Relaxed structures from a DFT study of an O vacancy holding one H in amorphous In-Zn oxide (In:Zn = 2:1)

They can include metastable forms and reference structures, such as a clean host or a free molecule. Learned potentials proposed many of the starting structures, and made any amorphous part.

A periodic cell (HIn48O95Zn24, charge +1), relaxed in HSE06:
168
Lattice="13.0828 0 0 0 13.0828 0 0 0 13.0828" pbc="T T T"
O 2.952 6.052 0.106
Zn 9.669 3.73 0.173
O 5 11.408 0.244
O 10.547 1.947 0.47
O 0.34 3.052 0.629
O 13.036 7.911 0.63
O 5.987 8.013 0.559
O 5.443 1.215 0.679
O 3.257 8.815 0.653
O 3.065 3.33 0.896
O 10.964 5.059 0.949
O 8.107 9.666 0.881
O 8.056 12.914 0.866
O 0.396 11.088 0.98
O 2.336 0.184 1.127
O 10.134 7.802 1.139
O 10.682 10.766 1.149
In 6.121 10.04 1.21
O 8.125 2.956 1.267
Zn 4.237 12.901 1.421
Zn 1.763 1.952 1.601
O 7.85 6.211 1.784
O 1.067 5.436 2.034
In 6.991 1.147 2.096
In 3.123 5.166 2.102
In 12.56 4.12 2.213
Zn 1.808 11.769 2.263
Zn 10.185 1.603 2.354
Zn 0.199 7.22 2.443
In 9.645 9.442 2.406
In 10.01 6.255 2.52
In 6.068 7.227 2.499
In 12.02 11.49 2.465
In 7.43 4.258 2.627
O 3.454 10.839 2.62
O 4.033 6.928 2.804
In 3.075 8.797 2.893
O 5.159 0.019 3.226
O 11.124 3.097 3.162
O 6.112 9.243 3.154
O 11.178 0.102 3.324
O 0.952 2.211 3.391
O 1.108 8.571 3.423
O 11.96 6.082 3.466
O 8.636 1.09 3.603
O 6.36 2.666 3.621
O 3.615 3.992 3.713
O 8.69 10.817 3.705
O 11.397 9.837 3.83
O 0.537 11.931 3.759
O 9.061 4.867 3.926
O 6.319 5.631 3.905
O 9.16 7.857 3.955
In 4.513 11.321 4.31
In 12.913 0.801 4.443
Zn 0.249 9.948 4.45
Zn 4.706 1.427 4.466
In 9.569 12.461 4.547
Zn 2.154 3.097 4.653
In 7.389 9.696 4.847
In 7.982 6.397 4.935
In 10.417 3.615 4.993
O 3.641 9.289 4.96
In 4.952 4.56 5.113
In 7.571 1.932 5.266
In 12.889 6.07 5.338
Zn 10.472 8.81 5.272
O 6.049 11.023 5.633
O 11.551 1.936 5.666
O 3.446 2.103 5.811
O 1.096 4.288 5.764
O 6.651 7.89 5.785
O 3.231 12.007 5.756
O 5.91 1.073 6.048
In 4.571 7.872 6.145
O 6.385 3.773 6.343
O 11.55 4.739 6.321
O 4.011 5.919 6.333
O 11.567 7.618 6.324
O 0.522 10.296 6.33
O 10.873 12.171 6.319
O 8.408 13.036 6.262
O 0.652 0.672 6.415
O 9.063 2.807 6.405
O 1.218 7.035 6.43
O 8.901 9.478 6.413
O 8.608 6.041 6.809
In 2.599 10.286 6.758
In 2.66 0.457 6.999
In 12.88 3.03 6.957
Zn 12.741 12.013 6.997
In 6.293 12.43 7.117
In 10.201 1.047 7.204
Zn 0.068 8.472 7.171
In 2.208 5.47 7.414
In 9.317 11.223 7.641
In 5.287 2.396 7.687
In 7.959 7.959 7.651
O 3.706 8.84 7.711
In 7.975 4.224 7.799
In 10.785 6.15 7.769
O 4.622 0.365 8.178
O 11.629 2.036 8.425
O 1.022 3.898 8.449
O 2.452 11.598 8.434
O 7.306 11.269 8.467
O 4.009 3.8 8.557
O 7.1 2.526 8.733
O 9.883 4.493 8.783
O 0.83 9.007 8.822
O 9.498 7.341 8.897
O 6.366 8.25 8.859
O 9.647 12.97 8.869
O 1.996 1.125 9.046
O 12.493 6.195 8.967
O 10.374 10.162 9.043
O 12.664 12.257 8.968
O 2.622 6.328 9.325
Zn 2.451 2.933 9.366
O 7.286 5.206 9.628
In 13.057 1.137 9.735
In 3.738 8.218 9.661
In 1.015 10.797 9.781
Zn 10.584 3.115 9.927
In 3.478 12.833 9.89
Zn 12.974 4.616 9.955
In 6.695 10.037 10.112
In 0.64 7.42 10.152
In 4.155 5 10.322
In 11.05 11.652 10.345
Zn 8.309 13.021 10.262
Zn 9.13 5.508 10.369
Zn 6.774 6.977 10.431
In 10.062 8.558 10.445
O 4.662 9.92 10.558
In 7.199 3.227 10.726
O 12.3 3.013 10.785
O 4.836 6.879 10.911
O 7.896 8.589 11.079
O 2.74 3.594 11.175
O 12.062 8.179 11.247
O 2.195 8.55 11.205
O 4.522 0.761 11.278
O 9.225 3.645 11.34
O 2.369 11.658 11.295
O 7.516 1.303 11.426
O 12.808 11.003 11.373
O 7.298 11.615 11.368
O 5.45 3.881 11.573
O 9.904 12.808 11.619
O 0.152 0.7 11.715
O 0.306 5.706 11.662
O 9.811 6.684 11.703
O 10.262 10.093 11.797
H 7.249 6.209 12.092
Zn 6.137 13.06 12.208
In 3.52 10.251 12.255
In 4.272 2.443 12.477
Zn 12.195 2.04 12.56
Zn 0.93 12.313 12.582
Zn 8.996 1.131 12.707
In 1.594 4.427 12.707
In 11.651 6.596 12.66
Zn 4.439 7.26 12.798
In 12.107 9.726 12.848
In 8.936 11.305 12.844
In 8.204 7.561 12.992
Zn 1.765 7.712 12.987
